Relaxed structures: P63/mmc Ti2AlC(0001) on P63mc AlN(0001)A

4 cells of Ti2AlC(0001) on 4 of AlN(0001)A, with [2-1-10] along [11-20]; the film is strained by +1.6% and +1.6% in the plane and −0.8% along its normal. The learned potential PET-MAD placed the film on the substrate, for up to three pairs of terminations. DFT then relaxed up to 6 Å on each side of the interface, with the rest of the substrate held and the rest of the film rigid, and the same atoms of each slab alone.

The interface (44 Al, 8 C, 36 N and 16 Ti atoms), relaxed in r2SCAN+rVV10:
104
Lattice="6.2031 0 0 -3.1016 5.3721 0 0 0 48" pbc="T T F"
N 1.55 0.866 6.894
N -0.026 3.592 6.894
N 3.122 3.594 6.891
Al -1.552 4.475 7.341
Al 0.213 1.912 7.427
Al 2.885 1.915 7.426
Al 1.548 4.227 7.426
N -0.023 1.776 9.281
N 3.123 1.777 9.28
N -1.551 4.476 9.309
N 1.55 4.501 9.28
Al 1.55 0.866 9.855
Al 4.651 0.894 9.881
Al -0.026 3.595 9.855
Al 3.126 3.595 9.855
N 1.551 0.895 11.752
N 4.652 0.895 11.752
N 0 3.581 11.752
N 3.102 3.581 11.752
Al 0 1.791 12.341
Al 3.102 1.791 12.341
Al -1.551 4.477 12.341
Al 1.551 4.477 12.341
N 0 1.791 14.238
N 3.102 1.791 14.238
N -1.551 4.477 14.238
N 1.551 4.477 14.238
Al 1.551 0.895 14.827
Al 4.652 0.895 14.827
Al 0 3.581 14.827
Al 3.102 3.581 14.827
N 1.551 0.895 16.724
N 4.652 0.895 16.724
N 0 3.581 16.724
N 3.102 3.581 16.724
Al 0 1.791 17.313
Al 3.102 1.791 17.313
Al -1.551 4.477 17.313
Al 1.551 4.477 17.313
N 0 1.791 19.21
N 3.102 1.791 19.21
N -1.551 4.477 19.21
N 1.551 4.477 19.21
Al 1.551 0.895 19.799
Al 4.652 0.895 19.799
Al 0 3.581 19.799
Al 3.102 3.581 19.799
N 1.551 0.895 21.696
N 4.652 0.895 21.696
N 0 3.581 21.696
N 3.102 3.581 21.696
Al 0 1.791 22.284
Al 3.102 1.791 22.284
Al -1.551 4.477 22.284
Al 1.551 4.477 22.284
N 0 1.79 24.199
N 3.101 1.797 24.179
N -1.557 4.472 24.179
N 1.557 4.472 24.179
Al 1.565 0.886 24.76
Al 4.637 0.885 24.76
Al 0 3.597 24.76
Al 3.101 3.58 24.796
N 1.569 0.883 26.651
N 4.632 0.882 26.65
N 0 3.602 26.65
N 3.102 3.579 26.726
Al -0.001 1.789 27.104
Al 3.101 1.772 27.33
Al -1.537 4.483 27.33
Al 1.536 4.483 27.33
N -0.006 1.79 28.918
Ti 1.484 0.93 29.873
Ti 4.716 0.93 29.876
Ti -0.002 3.503 29.875
Ti 3.097 3.58 29.927
C 1.559 2.688 31.095
C 4.64 2.689 31.097
C -0.004 5.37 31.09
C 3.1 5.358 31.095
Ti 3.099 1.772 32.204
Ti -1.54 4.482 32.204
Ti 1.535 4.481 32.204
Ti 0 1.787 32.259
Al 1.549 0.892 34.471
Al 4.651 0.892 34.471
Al -0.002 3.578 34.471
Al 3.1 3.578 34.471
Ti -0.001 1.787 36.702
Ti 3.1 1.787 36.702
Ti -1.552 4.473 36.702
Ti 1.55 4.473 36.702
C 1.55 2.683 37.836
C 4.652 2.683 37.836
C -0.001 5.369 37.836
C 3.101 5.369 37.836
Ti 1.55 0.892 38.987
Ti 4.651 0.892 38.987
Ti -0.001 3.578 38.987
Ti 3.101 3.578 38.987
Al 0.004 1.787 41.201
Al 3.105 1.787 41.201
Al -1.547 4.473 41.201
Al 1.555 4.473 41.201

The strained slab of P63/mmc Ti2AlC(0001) alone (8 Al, 8 C and 16 Ti atoms), relaxed in r2SCAN+rVV10:
32
Lattice="6.2031 0 0 -3.1016 5.3721 0 0 0 25.6" pbc="T T F"
Ti 1.544 0.89 7.171
Ti 4.646 0.89 7.171
Ti -0.007 3.576 7.171
Ti 3.095 3.576 7.171
C 1.547 2.679 8.265
C 4.649 2.679 8.265
C -0.004 5.365 8.264
C 3.098 5.365 8.264
Ti -0.003 1.783 9.431
Ti 3.098 1.783 9.431
Ti -1.554 4.47 9.431
Ti 1.547 4.47 9.431
Al 1.547 0.888 11.683
Al 4.649 0.888 11.683
Al -0.004 3.575 11.683
Al 3.098 3.575 11.683
Ti -0.003 1.783 13.914
Ti 3.099 1.783 13.914
Ti -1.554 4.469 13.914
Ti 1.548 4.469 13.914
C 1.548 2.679 15.049
C 4.65 2.679 15.049
C -0.003 5.365 15.049
C 3.099 5.365 15.049
Ti 1.548 0.888 16.199
Ti 4.65 0.888 16.199
Ti -0.003 3.575 16.199
Ti 3.099 3.575 16.199
Al 0.002 1.783 18.413
Al 3.104 1.783 18.413
Al -1.549 4.469 18.413
Al 1.553 4.469 18.413

The interface (44 Al, 8 C, 36 N and 16 Ti atoms), relaxed in r2SCAN+rVV10:
104
Lattice="6.2031 0 0 -3.1016 5.3721 0 0 0 48" pbc="T T F"
Al 4.652 2.683 6.898
N 4.652 1.018 7.739
N -0.111 3.517 7.743
N 3.21 3.516 7.742
N 1.548 0.893 7.984
Al 1.549 4.474 8.141
Al 0.085 1.739 8.5
Al 3.015 1.738 8.499
Al -1.552 4.575 8.499
N 1.549 4.475 10.157
N -0.009 1.795 10.363
N 3.11 1.794 10.364
N -1.552 4.465 10.363
Al 1.55 0.893 10.917
Al 4.651 0.88 10.9
Al 0.01 3.589 10.899
Al 3.088 3.586 10.897
N 1.551 0.895 12.793
N 4.652 0.895 12.793
N 0 3.581 12.793
N 3.102 3.581 12.793
Al 0 1.791 13.382
Al 3.102 1.791 13.382
Al -1.551 4.477 13.382
Al 1.551 4.477 13.382
N 0 1.791 15.279
N 3.102 1.791 15.279
N -1.551 4.477 15.279
N 1.551 4.477 15.279
Al 1.551 0.895 15.868
Al 4.652 0.895 15.868
Al 0 3.581 15.868
Al 3.102 3.581 15.868
N 1.551 0.895 17.765
N 4.652 0.895 17.765
N 0 3.581 17.765
N 3.102 3.581 17.765
Al 0 1.791 18.354
Al 3.102 1.791 18.354
Al -1.551 4.477 18.354
Al 1.551 4.477 18.354
N 0 1.791 20.251
N 3.102 1.791 20.251
N -1.551 4.477 20.251
N 1.551 4.477 20.251
Al 1.551 0.895 20.84
Al 4.652 0.895 20.84
Al 0 3.581 20.84
Al 3.102 3.581 20.84
N 1.551 0.895 22.737
N 4.652 0.895 22.737
N 0 3.581 22.737
N 3.102 3.581 22.737
Al -0.01 1.796 23.328
Al 3.112 1.796 23.328
Al -1.551 4.465 23.328
Al 1.551 4.477 23.325
N -0.014 1.799 25.227
N 3.116 1.799 25.228
N -1.551 4.46 25.228
N 1.551 4.476 25.205
Al 1.55 0.896 25.695
Al 4.653 0.856 25.86
Al 0.035 3.601 25.86
Al 3.067 3.601 25.861
N 1.55 0.896 27.575
N 4.653 0.901 27.741
N -0.005 3.578 27.741
N 3.108 3.578 27.744
Al 0.01 1.785 28.002
Al 3.092 1.783 28
Al -1.549 4.489 28
Ti 4.65 0.899 29.938
Ti -0.005 3.581 29.938
Ti 3.103 3.581 29.93
Ti 1.549 0.896 30.042
C -1.551 2.686 31.113
C 1.549 2.69 31.138
C 0.002 5.371 31.139
C 3.098 5.371 31.138
Ti -0.013 1.798 32.281
Ti 3.115 1.8 32.28
Ti -1.553 4.46 32.28
Ti 1.552 4.476 32.251
Al 1.551 0.895 34.527
Al 4.652 0.895 34.527
Al 0 3.582 34.527
Al 3.101 3.582 34.527
Ti 0 1.79 36.758
Ti 3.102 1.79 36.758
Ti -1.55 4.476 36.758
Ti 1.551 4.476 36.758
C 0.001 0 37.892
C 3.102 0 37.892
C -1.55 2.686 37.892
C 1.552 2.686 37.892
Ti 1.551 0.896 39.043
Ti 4.653 0.896 39.043
Ti 0.001 3.582 39.043
Ti 3.102 3.582 39.043
Al 0.006 1.79 41.257
Al 3.107 1.79 41.257
Al -1.545 4.476 41.257
Al 1.556 4.476 41.257

The interface (44 Al, 8 C, 36 N and 16 Ti atoms), relaxed in r2SCAN+rVV10:
104
Lattice="6.2031 0 0 -3.1016 5.3721 0 0 0 48" pbc="T T F"
N 1.55 0.866 6.95
N -0.026 3.592 6.949
N 3.122 3.594 6.947
Al -1.552 4.475 7.396
Al 0.213 1.912 7.482
Al 2.885 1.915 7.481
Al 1.548 4.227 7.482
N -0.023 1.776 9.337
N 3.123 1.777 9.335
N 1.55 4.501 9.336
N -1.551 4.476 9.365
Al 1.55 0.866 9.911
Al 4.651 0.894 9.937
Al -0.026 3.595 9.911
Al 3.126 3.595 9.911
N 1.551 0.895 11.808
N 4.652 0.895 11.808
N 0 3.581 11.808
N 3.102 3.581 11.808
Al 0 1.791 12.396
Al 3.102 1.791 12.396
Al -1.551 4.477 12.396
Al 1.551 4.477 12.396
N 0 1.791 14.294
N 3.102 1.791 14.294
N -1.551 4.477 14.294
N 1.551 4.477 14.294
Al 1.551 0.895 14.882
Al 4.652 0.895 14.882
Al 0 3.581 14.882
Al 3.102 3.581 14.882
N 1.551 0.895 16.78
N 4.652 0.895 16.78
N 0 3.581 16.78
N 3.102 3.581 16.78
Al 0 1.791 17.368
Al 3.102 1.791 17.368
Al -1.551 4.477 17.368
Al 1.551 4.477 17.368
N 0 1.791 19.266
N 3.102 1.791 19.266
N -1.551 4.477 19.266
N 1.551 4.477 19.266
Al 1.551 0.895 19.854
Al 4.652 0.895 19.854
Al 0 3.581 19.854
Al 3.102 3.581 19.854
N 1.551 0.895 21.752
N 4.652 0.895 21.752
N 0 3.581 21.752
N 3.102 3.581 21.752
Al 0 1.791 22.34
Al 3.102 1.791 22.34
Al -1.551 4.477 22.34
Al 1.551 4.477 22.34
N 0.001 1.791 24.237
N 3.101 1.789 24.243
N -1.55 4.478 24.243
N 1.549 4.478 24.243
Al 1.549 0.896 24.824
Al 4.654 0.897 24.823
Al 0 3.579 24.823
Al 3.101 3.582 24.822
N 1.543 0.9 26.73
N 4.662 0.901 26.727
N -0.001 3.571 26.727
N 3.099 3.582 26.724
Al 0 1.791 27.335
Al 3.103 1.773 27.342
Al -1.536 4.484 27.342
Al 1.533 4.487 27.339
N 0.001 1.793 29.232
Al 1.593 2.717 29.89
Al 4.606 2.717 29.883
Al 3.1 5.323 29.89
Al 0.008 5.371 29.871
Ti -0.003 1.796 32.088
Ti 3.101 1.794 32.112
Ti -1.551 4.481 32.112
Ti 1.554 4.479 32.114
C 1.546 0.902 33.25
C 4.658 0.903 33.252
C -0.001 3.578 33.252
C 3.103 3.584 33.251
Ti 0.002 0.006 34.379
Ti 3.103 0.003 34.374
Ti -1.549 2.689 34.379
Ti 1.55 2.687 34.379
Al -0.001 1.795 36.644
Al 3.1 1.795 36.644
Al -1.552 4.481 36.644
Al 1.55 4.481 36.644
Ti 0.002 0.004 38.886
Ti 3.103 0.004 38.886
Ti -1.549 2.691 38.886
Ti 1.553 2.691 38.886
C 1.552 0.9 40.026
C 4.654 0.9 40.026
C 0.002 3.586 40.026
C 3.103 3.586 40.026
Ti 0.001 1.794 41.142
Ti 3.102 1.794 41.142
Ti -1.55 4.481 41.142
Ti 1.551 4.481 41.142

The strained slab of P63/mmc Ti2AlC(0001) alone (8 Al, 8 C and 16 Ti atoms), relaxed in r2SCAN+rVV10:
32
Lattice="6.2031 0 0 -3.1016 5.3721 0 0 0 25.6" pbc="T T F"
Al 0.001 0.003 7.168
Al 3.103 0.004 7.168
Al -1.55 2.689 7.168
Al 1.552 2.69 7.168
Ti 0.003 1.793 9.373
Ti 3.105 1.793 9.373
Ti -1.548 4.479 9.373
Ti 1.554 4.479 9.373
C 1.554 0.897 10.524
C 4.655 0.898 10.524
C 0.003 3.584 10.524
C 3.104 3.584 10.524
Ti 0.003 0.002 11.644
Ti 3.104 0.002 11.644
Ti -1.548 2.688 11.644
Ti 1.553 2.688 11.644
Al 0.001 1.793 13.915
Al 3.103 1.793 13.915
Al -1.55 4.479 13.915
Al 1.552 4.479 13.915
Ti 0.004 0.003 16.157
Ti 3.106 0.003 16.157
Ti -1.547 2.689 16.157
Ti 1.555 2.689 16.157
C 1.555 0.898 17.297
C 4.657 0.898 17.297
C 0.004 3.584 17.297
C 3.106 3.584 17.297
Ti 0.003 1.793 18.413
Ti 3.105 1.793 18.413
Ti -1.548 4.479 18.413
Ti 1.554 4.479 18.413
